Relaxed point defects in HgCdTeSe (R3m)

Each is one defect in a periodic cell, named by the atoms that it adds and removes. Nearby atoms may have rearranged, and its site needn't be the most stable one. Unless it was free, the lattice is the bulk crystal's, which may come from another functional.

As in place of one Se atom (AsCd12Hg12Se11Te12, charge +1), loosely relaxed in r2SCAN:
48
Lattice="-9.0019 2.5986 -7.334 -2.2505 -9.0951 -7.334 -11.2523 1.2993 7.334" pbc="T T T"
As -10.471 -6.05 -12.533
Cd -11.085 -3.759 -11.333
Te -11.275 -4.052 -8.483
Te -4.595 -7.778 -8.389
Te -15.873 -3.819 -8.391
Te -9.034 -0.087 -8.388
Te -6.668 -3.854 -8.327
Hg -13.652 -5.174 -7.479
Hg -11.312 -1.471 -7.522
Hg -8.926 -5.157 -7.411
Hg -4.464 -5.214 -7.261
Hg -6.752 -1.266 -7.265
Hg -18.011 -5.14 -7.177
Hg -15.685 -1.261 -7.219
Hg -9.808 2.136 -6.981
Se -11.264 -1.408 -4.764
Se -13.605 2.644 -4.762
Se -13.46 -5.219 -4.736
Se -8.926 -5.154 -4.687
Se -4.45 -5.196 -4.598
Se -6.724 -1.263 -4.601
Se -15.658 -1.245 -4.569
Cd -11.178 -6.455 -4.48
Se -17.74 -5.142 -4.517
Se -20.071 -1.102 -4.514
Cd -6.542 1.365 -4.006
Cd -15.614 -6.597 -3.885
Cd -6.7 -6.502 -3.894
Cd -13.47 -2.68 -3.852
Cd -8.982 -2.552 -3.896
Cd -4.514 -2.609 -3.892
Cd -15.807 1.367 -3.852
Cd -17.904 -2.545 -3.841
Cd -11.86 0.95 -3.802
Te -6.903 1.355 -1.156
Te -8.994 -2.749 -1.059
Te -11.294 1.277 -1.092
Te -13.439 -2.674 -1.008
Te -4.502 -2.592 -1.047
Te -15.795 1.394 -1.007
Te -11.574 -6.686 -0.188
Hg -9.061 -0.148 -0.152
Hg -4.687 0.044 -0.184
Hg -13.594 -0.047 -0.092
Hg -11.211 -3.936 0.159
Se -13.53 -0.019 2.623
Se -8.997 0.046 2.592
Cd -11.264 -1.131 3.449

As in place of one Se atom (AsCd24Hg24Se23Te24, charge -1), relaxed in r2SCAN:
96
Lattice="13.5028 7.7958 0 13.5028 -7.7958 0 -4.5009 5.1972 -14.6679" pbc="T T T"
Hg 18.047 5.225 -14.659
Hg 6.793 9.123 -14.656
Hg 8.991 -2.597 -14.394
Se 2.257 1.299 -11.985
Se 6.756 1.314 -11.983
Se 11.257 1.319 -11.987
Se 15.75 1.295 -11.982
Se 0.013 5.188 -11.986
Se 4.503 5.196 -11.987
Se 9.002 5.205 -11.983
Se 13.502 5.201 -11.988
Se 17.988 5.192 -11.975
Se 6.735 9.091 -11.975
Se 11.264 9.09 -11.985
As 9.003 -2.596 -11.869
Cd 9.011 -0.067 -11.271
Cd -2.312 3.933 -11.264
Cd 20.313 3.941 -11.266
Cd 4.515 -0.003 -11.243
Cd 13.489 -0.011 -11.248
Cd 2.249 3.9 -11.243
Cd 6.752 3.897 -11.241
Cd 11.251 3.901 -11.24
Cd 15.746 3.896 -11.238
Cd 4.498 7.792 -11.234
Cd 9 7.813 -11.244
Cd 13.501 7.8 -11.242
Te 11.267 -3.904 -8.38
Te 4.513 -0.003 -8.382
Te 9.004 0.024 -8.381
Te 13.49 -0.009 -8.387
Te 17.993 0 -8.374
Te 2.255 3.892 -8.386
Te 6.76 3.906 -8.382
Te 11.248 3.901 -8.384
Te 15.752 3.886 -8.382
Te 20.235 3.891 -8.376
Te 9.001 7.811 -8.384
Te 13.509 7.798 -8.382
Hg 22.504 2.635 -7.351
Hg 6.782 -1.312 -7.349
Hg 11.221 -1.312 -7.348
Hg 15.74 -1.302 -7.337
Hg -0.001 2.602 -7.327
Hg 4.51 2.597 -7.34
Hg 9.002 2.6 -7.32
Hg 13.495 2.589 -7.339
Hg 18.01 2.602 -7.321
Hg 6.755 6.506 -7.334
Hg 11.247 6.504 -7.344
Hg 15.762 6.493 -7.344
Se 4.513 2.603 -4.653
Se 13.5 2.592 -4.651
Se 22.502 2.605 -4.656
Se 11.255 6.501 -4.657
Se 15.757 6.495 -4.655
Se 13.512 -5.199 -4.64
Se 6.754 -1.296 -4.649
Se 11.254 -1.296 -4.648
Se 15.751 -1.3 -4.644
Se 20.257 -1.294 -4.642
Se 9.005 2.612 -4.63
Se 17.999 2.595 -4.629
Cd 9.003 -2.597 -3.888
Cd 13.496 -2.6 -3.88
Cd 18.004 -2.597 -3.885
Cd 2.26 1.3 -3.881
Cd 6.755 1.299 -3.884
Cd 11.249 1.298 -3.881
Cd 15.747 1.299 -3.878
Cd 20.259 1.307 -3.881
Cd 24.75 1.307 -3.888
Cd 9.006 5.207 -3.87
Cd 13.502 5.193 -3.885
Cd 18.008 5.199 -3.882
Te 2.194 1.268 -1.06
Te 24.802 1.269 -1.063
Te 13.495 5.257 -1.063
Te 9.011 -2.604 -1.04
Te 13.499 -2.604 -1.033
Te 17.994 -2.6 -1.04
Te 6.743 1.295 -1.039
Te 11.249 1.314 -1.036
Te 15.748 1.311 -1.034
Te 20.264 1.294 -1.036
Te 9.007 5.204 -1.023
Te 17.994 5.203 -1.033
Hg 11.252 -3.953 0
Hg 6.747 -3.893 -0.009
Hg 15.749 -3.948 -0.008
Hg 4.453 0.027 -0.005
Hg 9.001 -0.001 -0.009
Hg 13.497 -0.002 -0.005
Hg 18.001 0.005 -0.01
Hg 6.752 3.899 -0.005
Hg 15.7 3.932 -0.004

One Cd vacancy (Cd11Hg12Se12Te12), relaxed in r2SCAN+rVV10:
47
Lattice="-11.1841 1.2914 7.2853 2.2368 1.2914 -14.5706 -4.4737 -10.3315 7.2853" pbc="T T T"
Cd -0.019 -0.011 -11.195
Te -2.201 -3.847 -8.316
Te -4.432 0.018 -8.316
Te 0.077 0.044 -8.327
Hg -2.151 -1.242 -7.249
Se -4.452 -5.155 -4.636
Se -6.691 -1.278 -4.636
Se -2.2 -1.27 -4.592
Cd -2.24 -6.478 -3.871
Cd -6.739 -6.382 -3.914
Cd -8.896 -2.646 -3.914
Cd -4.442 -2.565 -3.897
Cd -6.73 1.299 -3.871
Te -11.177 -6.453 -1.475
Te -6.701 -6.52 -1.036
Te -2.243 -6.506 -1.017
Te -4.497 -2.596 -1.034
Te -8.997 -2.543 -1.036
Te -6.756 1.311 -1.017
Hg -13.225 -7.635 -0.068
Hg -9.131 -7.637 -0.049
Hg -11.179 -4.089 -0.049
Hg -6.783 -3.916 -0.034
Hg -2.244 -3.906 0.033
Hg -4.504 0.01 0.033
Hg -4.486 -7.732 0.234
Hg -8.939 -0.019 0.234
Se -13.428 -7.753 2.6
Se -8.981 -7.746 2.618
Se -11.198 -3.905 2.618
Se -6.721 -3.88 2.648
Se -2.238 -3.9 2.692
Se -4.497 0.012 2.692
Se -4.387 -7.803 2.807
Se -8.951 0.102 2.807
Cd -6.682 -8.958 3.364
Cd -8.956 -5.171 3.389
Cd -4.513 -5.238 3.379
Cd -11.099 -1.308 3.364
Cd -6.793 -1.29 3.379
Te -6.71 -9.07 6.244
Te -8.987 -5.189 6.247
Te -11.21 -1.276 6.244
Hg -6.685 -6.456 7.249
Hg -8.934 -2.561 7.249
Hg -11.183 -6.457 7.511
Se -11.262 -6.502 10.089

As in place of one Se atom (AsCd12Hg12Se11Te12, charge +1), loosely relaxed in r2SCAN+rVV10:
48
Lattice="-8.9473 2.5829 -7.2853 -2.2368 -9.04 -7.2853 -11.1841 1.2914 7.2853" pbc="T T T"
Cd -11.201 -3.411 -11.129
Te -15.724 -3.868 -8.359
Te -11.131 -3.854 -8.372
Te -4.504 -7.774 -8.343
Te -6.798 -3.708 -8.345
Hg -13.458 -5.108 -7.416
Te -8.979 0.538 -7.447
Hg -8.903 -5.205 -7.311
Hg -15.549 -1.306 -7.321
Hg -17.923 -5.171 -7.219
Hg -6.828 -1.213 -7.155
Hg -11.025 -1.353 -7.122
As -8.949 1.741 -5.043
Se -13.441 -5.206 -4.725
Se -4.561 -5.222 -4.748
Se -20.074 -1.251 -4.723
Se -17.86 -5.168 -4.571
Se -8.959 -5.213 -4.647
Se -15.67 -1.316 -4.643
Se -13.453 2.514 -4.628
Se -11.268 -1.531 -4.481
Se -6.626 -1.463 -4.499
Cd -15.609 -6.473 -3.89
Cd -6.755 -6.537 -3.894
Cd -11.231 -6.416 -3.906
Cd -17.88 -2.582 -3.874
Cd -11.291 1.092 -3.949
Cd -6.606 1.149 -3.94
Cd -15.662 1.231 -3.854
Cd -13.551 -2.708 -3.817
Cd -8.934 -2.665 -3.835
Cd -4.409 -2.712 -3.849
Te -11.163 -6.418 -1.066
Te -11.168 1.327 -1.108
Te -6.652 1.298 -1.103
Te -4.304 -2.681 -1.023
Te -13.44 -2.566 -0.995
Te -8.796 -2.482 -1.017
Te -15.758 1.317 -1.026
Hg -15.787 -3.847 -0.203
Hg -11.066 -3.78 -0.223
Hg -13.469 0.077 -0.116
Hg -4.514 -0.111 -0.011
Hg -8.928 0.12 -0.025
Hg -13.416 -6.675 0.546
Se -13.442 -0.005 2.625
Se -8.908 0.032 2.673
Cd -11.167 -1.231 2.862

As in place of one Se atom (AsCd12Hg12Se11Te12, atomic moments summing to 0.6 μB), relaxed in r2SCAN+rVV10:
48
Lattice="-8.9473 2.5829 -7.2853 -2.2368 -9.04 -7.2853 -11.1841 1.2914 7.2853" pbc="T T T"
Cd -11.201 -3.473 -11.174
Te -11.145 -3.84 -8.395
Te -4.277 -7.886 -8.297
Te -15.74 -3.878 -8.346
Te -6.752 -3.779 -8.341
Te -8.977 0.583 -7.551
Hg -4.59 -5.267 -7.432
Hg -13.455 -5.109 -7.418
Hg -8.932 -5.202 -7.341
Hg -17.998 -5.148 -7.279
Hg -6.898 -1.24 -7.255
Hg -10.998 -1.303 -7.244
Hg -2.183 -7.618 -6.165
As -8.983 1.589 -5.116
Se -13.459 -5.229 -4.724
Se -8.967 -5.198 -4.665
Se -4.627 -5.15 -4.694
Se -20.017 -1.145 -4.655
Se -13.447 2.525 -4.658
Se -17.878 -5.157 -4.597
Se -11.278 -1.559 -4.571
Se -6.632 -1.46 -4.574
Se -15.647 -1.312 -4.645
Cd -11.321 1.041 -3.965
Cd -6.629 1.142 -3.974
Cd -6.773 -6.528 -3.884
Cd -11.219 -6.374 -3.856
Cd -17.872 -2.565 -3.876
Cd -8.933 -2.639 -3.864
Cd -15.656 -6.452 -3.834
Cd -13.533 -2.727 -3.812
Cd -4.416 -2.659 -3.842
Cd -15.646 1.242 -3.85
Te -11.147 1.316 -1.124
Te -6.628 1.283 -1.126
Te -11.324 -6.541 -1.036
Te -13.437 -2.613 -0.986
Te -4.357 -2.643 -1.02
Te -8.878 -2.537 -1.032
Te -15.743 1.292 -1.021
Hg -11.099 -3.927 -0.156
Hg -13.444 0.037 -0.134
Hg -4.384 -0.014 -0.071
Hg -8.892 0.076 -0.055
Hg -6.641 -3.878 -0.044
Se -13.433 0.023 2.62
Se -8.86 0.084 2.649
Cd -11.127 -1.148 2.882

As in place of one Se atom (AsCd24Hg24Se23Te24, charge -1), relaxed in r2SCAN+rVV10:
96
Lattice="13.421 7.7486 0 13.421 -7.7486 0 -4.4737 5.1657 -14.5706" pbc="T T T"
Hg 6.711 1.217 -14.569
Hg 6.766 9.08 -14.551
Hg 17.953 5.202 -14.546
Hg 8.932 -2.585 -14.223
Se 2.248 1.288 -11.902
Se 6.713 1.31 -11.897
Se 11.188 1.315 -11.905
Se 15.649 1.286 -11.899
Se 0.021 5.157 -11.903
Se 4.477 5.166 -11.902
Se 8.948 5.179 -11.897
Se 13.423 5.17 -11.904
Se 17.881 5.16 -11.881
Se 6.694 9.034 -11.885
Se 11.199 9.036 -11.9
As 8.953 -2.578 -11.715
Cd 4.492 -0.003 -11.163
Cd 8.955 -0.042 -11.185
Cd 13.403 -0.009 -11.171
Cd -2.27 3.904 -11.184
Cd 2.243 3.873 -11.168
Cd 6.714 3.878 -11.163
Cd 11.186 3.882 -11.167
Cd 15.652 3.872 -11.162
Cd 20.181 3.905 -11.169
Cd 4.467 7.745 -11.159
Cd 8.948 7.771 -11.164
Cd 13.423 7.754 -11.168
Te 11.22 -3.893 -8.316
Te 4.488 -0.007 -8.323
Te 8.946 0.048 -8.315
Te 13.401 -0.014 -8.33
Te 17.884 0.001 -8.318
Te 2.243 3.869 -8.329
Te 6.716 3.885 -8.322
Te 11.18 3.88 -8.327
Te 15.652 3.863 -8.323
Te 20.094 3.859 -8.304
Te 13.427 7.749 -8.328
Te 8.944 7.772 -8.325
Hg 6.748 -1.302 -7.293
Hg 11.144 -1.31 -7.295
Hg 15.641 -1.293 -7.286
Hg 0.016 2.579 -7.258
Hg 4.485 2.579 -7.287
Hg 13.41 2.569 -7.287
Hg 22.372 2.63 -7.295
Hg 6.714 6.474 -7.281
Hg 11.178 6.47 -7.292
Hg 15.669 6.453 -7.293
Hg 8.949 2.604 -7.246
Hg 17.884 2.579 -7.247
Se 13.433 -5.167 -4.594
Se 6.713 -1.287 -4.61
Se 11.186 -1.289 -4.612
Se 15.654 -1.295 -4.613
Se 20.134 -1.286 -4.608
Se 4.486 2.589 -4.616
Se 8.951 2.6 -4.581
Se 13.418 2.575 -4.617
Se 17.887 2.577 -4.578
Se 22.366 2.59 -4.615
Se 11.186 6.461 -4.622
Se 15.665 6.453 -4.621
Cd 8.949 -2.579 -3.86
Cd 13.415 -2.583 -3.85
Cd 17.896 -2.579 -3.86
Cd 2.254 1.29 -3.857
Cd 6.715 1.292 -3.855
Cd 11.183 1.289 -3.854
Cd 15.648 1.286 -3.85
Cd 20.139 1.298 -3.853
Cd 24.6 1.3 -3.867
Cd 13.422 5.161 -3.869
Cd 17.9 5.17 -3.853
Cd 8.952 5.184 -3.837
Te 2.148 1.239 -1.05
Te 24.678 1.24 -1.056
Te 13.412 5.258 -1.059
Te 8.964 -2.592 -1.03
Te 13.414 -2.595 -1.022
Te 17.876 -2.59 -1.032
Te 6.696 1.283 -1.026
Te 11.182 1.316 -1.026
Te 15.651 1.308 -1.024
Te 20.15 1.282 -1.025
Te 8.957 5.179 -1.012
Te 17.881 5.17 -1.024
Hg 6.706 -3.868 -0.007
Hg 15.651 -3.943 -0.008
Hg 20.133 -3.869 -0.004
Hg 4.413 0.033 -0.007
Hg 8.95 -0.001 -0.006
Hg 13.414 -0.005 -0.001
Hg 17.894 0.005 -0.009
Hg 15.594 3.917 -0.002

One Se vacancy (Cd12Hg12Se11Te12, charge +2), relaxed in r2SCAN+rVV10:
47
Lattice="-8.9473 2.5829 -7.2853 -2.2368 -9.04 -7.2853 -11.1841 1.2914 7.2853" pbc="T T T"
Cd -11.141 -3.162 -10.9
Te -4.602 -7.673 -8.305
Te -11.199 -3.985 -8.276
Te -15.719 -3.819 -8.313
Te -6.657 -3.837 -8.32
Te -8.948 -0.144 -8.304
Hg -17.911 -5.258 -7.34
Hg -13.572 -5.133 -7.269
Hg -8.845 -5.101 -7.282
Hg -11.279 -1.372 -7.313
Hg -15.615 -1.264 -7.23
Se -17.797 -5.12 -4.671
Se -20.044 -1.23 -4.667
Se -13.534 2.62 -4.652
Se -13.375 -5.213 -4.622
Se -4.502 -5.151 -4.649
Se -8.892 -5.131 -4.631
Se -11.212 -1.398 -4.647
Se -15.647 -1.282 -4.592
Se -6.716 -1.324 -4.648
Cd -15.608 -6.438 -3.863
Cd -11.096 -6.407 -3.887
Cd -13.466 -2.671 -3.905
Cd -4.5 -2.596 -3.91
Cd -15.759 1.301 -3.9
Cd -6.714 -6.449 -3.824
Cd -17.867 -2.568 -3.836
Cd -8.948 -2.587 -3.821
Cd -11.863 0.907 -3.653
Cd -6.07 0.972 -3.621
Te -4.473 -2.576 -1.073
Te -13.405 -2.464 -1.075
Te -15.557 1.253 -1.072
Te -11.131 -6.427 -1.042
Te -8.938 -2.663 -1.025
Te -11.116 1.335 -1.034
Te -6.819 1.345 -1.001
Hg -15.563 -3.799 -0.032
Hg -11.282 -3.839 -0.049
Hg -8.993 -0.143 0.007
Hg -4.599 -0.028 -0.035
Hg -17.788 0.051 -0.03
Hg -13.315 0.067 0.121
Se -13.416 0.002 2.749
Se -8.966 0.065 2.659
Cd -11.14 -1.256 3.424
Hg -11.24 1.26 6.506

One Se vacancy (Cd12Hg12Se11Te12), loosely relaxed in r2SCAN+rVV10:
47
Lattice="-8.9473 2.5829 -7.2853 -2.2368 -9.04 -7.2853 -11.1841 1.2914 7.2853" pbc="T T T"
Hg -10.86 -6.57 -12.811
Cd -11.186 -3.289 -11.048
Te -15.705 -3.874 -8.364
Te -11.215 -3.927 -8.337
Te -6.709 -3.871 -8.331
Te -8.981 0.432 -8.231
Te -4.012 -8.038 -8.096
Hg -11.073 -1.226 -7.589
Hg -18.002 -5.142 -7.369
Hg -8.931 -5.185 -7.295
Hg -13.551 -5.137 -7.225
Se -4.513 -5.146 -4.813
Se -11.205 -1.344 -4.799
Se -6.734 -1.297 -4.776
Se -20.06 -1.206 -4.714
Se -17.754 -5.198 -4.616
Se -13.388 -5.196 -4.573
Se -8.923 -5.157 -4.618
Se -15.679 -1.286 -4.619
Cd -6.667 -6.482 -3.909
Cd -17.922 -2.622 -3.874
Cd -13.433 -2.6 -3.895
Cd -4.543 -2.59 -3.949
Cd -8.947 -2.542 -3.928
Cd -6.563 1.231 -3.923
Cd -15.676 1.318 -3.885
Cd -11.686 1.023 -3.785
Cd -11.124 -6.421 -3.727
Cd -15.585 -6.5 -3.642
Te -9.001 -2.635 -1.095
Te -4.533 -2.601 -1.105
Te -13.455 -2.503 -1.055
Te -11.072 1.34 -1.087
Te -6.73 1.289 -1.11
Te -15.635 1.269 -1.047
Te -11.443 -6.657 -0.909
Hg -15.695 -4.111 -0.358
Hg -4.317 0.118 -0.375
Hg -18.097 0.071 -0.262
Hg -11.285 -4.019 -0.219
Hg -6.757 -3.883 0.003
Hg -8.908 -0.122 0.009
Hg -13.353 0.083 0.035
Se -4.539 0.028 2.46
Se -13.42 0.001 2.701
Se -8.939 0.063 2.659
Cd -11.149 -1.24 3.501

One Se vacancy (Cd12Hg12Se11Te12, charge +2), loosely relaxed in HSE06:
47
Lattice="-8.9473 2.5829 -7.2853 -2.2368 -9.04 -7.2853 -11.1841 1.2914 7.2853" pbc="T T T"
Cd -11.141 -3.185 -10.902
Te -4.591 -7.68 -8.31
Te -11.195 -3.963 -8.281
Te -15.717 -3.825 -8.311
Te -6.655 -3.839 -8.321
Te -8.956 -0.133 -8.311
Hg -17.923 -5.25 -7.34
Hg -13.565 -5.136 -7.276
Hg -8.848 -5.102 -7.283
Hg -11.276 -1.367 -7.314
Hg -15.618 -1.264 -7.235
Se -17.803 -5.128 -4.665
Se -4.49 -5.146 -4.652
Se -20.054 -1.232 -4.662
Se -13.526 2.614 -4.652
Se -13.381 -5.205 -4.626
Se -8.893 -5.133 -4.632
Se -11.211 -1.389 -4.648
Se -15.647 -1.283 -4.597
Se -6.703 -1.316 -4.649
Cd -15.608 -6.435 -3.854
Cd -11.102 -6.41 -3.885
Cd -13.463 -2.665 -3.894
Cd -4.495 -2.595 -3.901
Cd -15.753 1.3 -3.892
Cd -6.705 -6.449 -3.825
Cd -17.871 -2.57 -3.837
Cd -8.942 -2.581 -3.822
Cd -11.842 0.919 -3.659
Cd -6.093 0.986 -3.622
Te -11.161 -6.434 -1.05
Te -4.471 -2.574 -1.067
Te -13.407 -2.473 -1.068
Te -15.559 1.254 -1.064
Te -8.941 -2.659 -1.025
Te -11.131 1.325 -1.034
Te -6.8 1.34 -1.002
Hg -11.282 -3.85 -0.049
Hg -15.564 -3.805 -0.038
Hg -8.992 -0.137 0
Hg -4.59 -0.027 -0.035
Hg -17.795 0.052 -0.035
Hg -13.316 0.064 0.119
Se -13.412 0.006 2.742
Se -8.963 0.056 2.653
Cd -11.139 -1.259 3.43
Hg -11.252 1.255 6.542

One Se vacancy (Cd12Hg12Se11Te12), relaxed in HSE06:
47
Lattice="-8.9473 2.5829 -7.2853 -2.2368 -9.04 -7.2853 -11.1841 1.2914 7.2853" pbc="T T T"
Hg -10.836 -6.604 -12.888
Cd -11.186 -3.252 -11.027
Te -15.706 -3.876 -8.351
Te -11.211 -3.901 -8.321
Te -6.713 -3.874 -8.331
Te -8.976 0.423 -8.233
Te -4.043 -8.026 -8.135
Hg -11.076 -1.217 -7.575
Hg -18.004 -5.143 -7.387
Hg -8.941 -5.183 -7.298
Hg -13.536 -5.139 -7.234
Se -4.515 -5.132 -4.791
Se -11.209 -1.343 -4.784
Se -6.736 -1.299 -4.773
Se -13.481 2.604 -4.797
Se -20.071 -1.196 -4.708
Se -17.778 -5.184 -4.641
Se -13.384 -5.185 -4.595
Se -8.933 -5.164 -4.628
Se -15.675 -1.287 -4.642
Cd -6.666 -6.478 -3.9
Cd -17.925 -2.61 -3.876
Cd -13.43 -2.596 -3.892
Cd -4.538 -2.581 -3.95
Cd -8.947 -2.544 -3.92
Cd -6.516 1.196 -3.905
Cd -15.668 1.314 -3.882
Cd -11.713 1.002 -3.758
Cd -15.587 -6.499 -3.688
Cd -11.132 -6.435 -3.727
Te -8.997 -2.633 -1.083
Te -4.52 -2.596 -1.113
Te -13.45 -2.519 -1.061
Te -11.098 1.329 -1.056
Te -6.73 1.286 -1.096
Te -15.639 1.271 -1.049
Te -11.447 -6.65 -0.918
Hg -15.683 -4.081 -0.322
Hg -18.069 0.074 -0.251
Hg -4.332 0.089 -0.341
Hg -11.277 -4.017 -0.21
Hg -6.746 -3.875 -0.013
Hg -8.921 -0.111 0.009
Hg -13.367 0.064 0.027
Se -13.413 -0.002 2.68
Se -8.934 0.045 2.652
Cd -11.149 -1.237 3.517

One Te vacancy (Cd12Hg12Se12Te11, charge +2), relaxed in r2SCAN+rVV10:
47
Lattice="-8.9473 2.5829 -7.2853 -2.2368 -9.04 -7.2853 -11.1841 1.2914 7.2853" pbc="T T T"
Se -11.165 -6.442 -11.79
Cd -11.226 -3.84 -11.128
Te -15.772 -3.72 -8.358
Te -4.402 -7.65 -8.343
Te -6.734 -3.889 -8.334
Te -11.213 -3.848 -8.305
Te -8.82 0.029 -8.338
Hg -13.549 -5.097 -7.417
Hg -8.991 -5.196 -7.344
Hg -11.108 -1.253 -7.341
Hg -4.55 -5.112 -7.167
Hg -6.707 -1.389 -7.168
Hg -17.463 -5.429 -7.064
Hg -15.505 -1.206 -7.101
Hg -9.376 2.346 -7.031
Se -13.468 -5.153 -4.683
Se -11.162 -1.249 -4.653
Se -13.373 2.575 -4.652
Se -8.969 -5.179 -4.643
Cd -11.23 -6.481 -4.53
Se -17.892 -5.162 -4.523
Se -4.516 -5.166 -4.547
Se -20.126 -1.288 -4.518
Se -15.602 -1.26 -4.495
Se -6.733 -1.324 -4.548
Cd -15.637 -6.532 -3.881
Cd -6.756 -6.512 -3.919
Cd -17.844 -2.555 -3.882
Cd -13.329 -2.589 -3.923
Cd -9.012 -2.598 -3.918
Cd -4.48 -2.584 -3.859
Cd -15.621 1.373 -3.92
Cd -6.706 1.244 -3.849
Cd -11.194 1.283 -3.779
Te -8.877 -2.776 -1.072
Te -13.468 -2.654 -1.078
Te -15.746 1.278 -1.077
Te -4.418 -2.551 -1.034
Te -11.178 1.29 -0.977
Te -6.713 1.251 -1.026
Hg -8.956 -0.164 -0.137
Hg -13.465 -0.026 -0.105
Hg -4.416 0.046 -0.054
Hg -11.2 -3.373 0.227
Se -13.456 -0.022 2.603
Se -8.958 -0.044 2.597
Cd -11.232 -1.232 3.409

One Te vacancy (Cd12Hg12Se12Te11), relaxed in r2SCAN+rVV10:
47
Lattice="-8.9473 2.5829 -7.2853 -2.2368 -9.04 -7.2853 -11.1841 1.2914 7.2853" pbc="T T T"
Se -11.139 -6.374 -11.94
Cd -11.174 -3.829 -11.084
Te -6.774 -3.963 -8.26
Te -15.812 -3.778 -8.327
Te -8.926 0.549 -8.25
Te -4.196 -7.828 -8.241
Te -11.186 -3.656 -8.235
Hg -9.121 -5.352 -7.453
Hg -7.141 -1.368 -7.389
Hg -13.488 -4.996 -7.338
Hg -15.596 -1.165 -7.174
Hg -11.075 -0.99 -7.225
Hg -17.607 -5.478 -7.072
Se -8.989 -5.192 -4.662
Se -4.486 -5.188 -4.674
Se -6.792 -1.311 -4.652
Se -20.171 -1.233 -4.668
Se -13.492 -5.122 -4.594
Se -11.178 -1.23 -4.562
Se -13.391 2.579 -4.617
Se -17.962 -5.131 -4.499
Se -15.675 -1.267 -4.526
Cd -11.256 -6.475 -4.36
Cd -4.544 -2.616 -3.973
Cd -6.718 -6.461 -3.928
Cd -11.098 1.37 -3.858
Cd -8.987 -2.612 -3.831
Cd -17.999 -2.483 -3.814
Cd -13.421 -2.53 -3.763
Cd -6.814 1.256 -3.815
Cd -15.635 1.354 -3.839
Cd -15.719 -6.48 -3.748
Te -4.473 -2.541 -1.087
Te -9.102 -2.933 -0.978
Te -13.194 -2.667 -0.969
Te -6.781 1.046 -0.966
Te -15.811 1.161 -1.008
Te -11.185 1.399 -1.004
Hg -11.115 -4.787 -0.161
Hg -15.572 -3.862 -0.164
Hg -12.499 -7.1 -0.061
Hg -9.188 -0.307 -0.072
Hg -13.429 -0.046 -0.058
Hg -4.318 0.082 -0.036
Se -13.48 0.02 2.653
Se -8.989 -0.041 2.668
Cd -11.273 -1.299 3.509

One Te vacancy (Cd12Hg12Se12Te11, charge +2), relaxed in HSE06:
47
Lattice="-8.9473 2.5829 -7.2853 -2.2368 -9.04 -7.2853 -11.1841 1.2914 7.2853" pbc="T T T"
Se -11.165 -6.442 -11.803
Cd -11.224 -3.844 -11.118
Te -4.408 -7.661 -8.339
Te -6.735 -3.892 -8.325
Te -11.217 -3.848 -8.306
Te -15.767 -3.73 -8.347
Te -8.835 0.025 -8.337
Hg -8.998 -5.199 -7.352
Hg -13.547 -5.104 -7.425
Hg -11.109 -1.256 -7.342
Hg -4.548 -5.117 -7.172
Hg -6.709 -1.385 -7.174
Hg -17.479 -5.426 -7.075
Hg -15.501 -1.206 -7.11
Hg -9.359 2.355 -7.043
Se -13.462 -5.153 -4.692
Se -8.974 -5.183 -4.652
Se -11.158 -1.253 -4.652
Se -13.376 2.583 -4.651
Se -4.512 -5.167 -4.555
Se -6.731 -1.322 -4.555
Cd -11.231 -6.484 -4.508
Se -17.889 -5.163 -4.535
Se -20.127 -1.285 -4.526
Se -15.601 -1.26 -4.507
Cd -15.631 -6.53 -3.875
Cd -6.758 -6.506 -3.908
Cd -17.845 -2.555 -3.874
Cd -13.328 -2.592 -3.914
Cd -9.01 -2.601 -3.908
Cd -4.479 -2.585 -3.851
Cd -15.62 1.374 -3.911
Cd -6.707 1.247 -3.838
Cd -11.196 1.283 -3.779
Te -8.875 -2.764 -1.061
Te -13.474 -2.636 -1.074
Te -15.731 1.273 -1.071
Te -4.413 -2.547 -1.034
Te -6.713 1.247 -1.023
Te -11.185 1.289 -0.99
Hg -8.96 -0.156 -0.144
Hg -13.462 -0.024 -0.107
Hg -4.416 0.047 -0.055
Hg -11.206 -3.389 0.219
Se -13.454 -0.02 2.604
Se -8.954 -0.041 2.59
Cd -11.229 -1.228 3.413

One Te vacancy (Cd12Hg12Se12Te11), relaxed in HSE06:
47
Lattice="-8.9473 2.5829 -7.2853 -2.2368 -9.04 -7.2853 -11.1841 1.2914 7.2853" pbc="T T T"
Se -11.134 -6.373 -11.929
Cd -11.177 -3.829 -11.086
Te -4.22 -7.823 -8.251
Te -6.772 -3.951 -8.263
Te -15.784 -3.78 -8.321
Te -11.191 -3.674 -8.24
Te -8.927 0.518 -8.248
Hg -9.113 -5.335 -7.446
Hg -7.092 -1.354 -7.384
Hg -13.478 -5.012 -7.341
Hg -15.602 -1.178 -7.182
Hg -11.093 -1.016 -7.225
Hg -17.544 -5.495 -7.058
Se -8.993 -5.192 -4.67
Se -4.492 -5.179 -4.67
Se -6.795 -1.315 -4.653
Se -20.168 -1.248 -4.65
Se -13.486 -5.116 -4.618
Se -11.172 -1.225 -4.572
Se -13.389 2.592 -4.628
Se -17.945 -5.147 -4.509
Se -15.672 -1.26 -4.543
Cd -11.258 -6.476 -4.402
Cd -4.544 -2.61 -3.955
Cd -6.72 -6.456 -3.918
Cd -11.097 1.377 -3.855
Cd -15.706 -6.488 -3.753
Cd -8.987 -2.615 -3.826
Cd -17.99 -2.49 -3.809
Cd -13.419 -2.525 -3.758
Cd -6.811 1.253 -3.81
Cd -15.63 1.358 -3.842
Te -4.473 -2.537 -1.068
Te -9.114 -2.931 -0.969
Te -13.222 -2.663 -0.972
Te -6.776 1.069 -0.971
Te -15.788 1.17 -1.014
Te -11.19 1.379 -1.003
Hg -15.579 -3.862 -0.151
Hg -12.581 -7.084 -0.052
Hg -11.168 -4.751 -0.137
Hg -9.174 -0.292 -0.07
Hg -13.433 -0.052 -0.06
Hg -4.328 0.083 -0.038
Se -13.478 0.011 2.644
Se -8.991 -0.043 2.649
Cd -11.273 -1.303 3.502
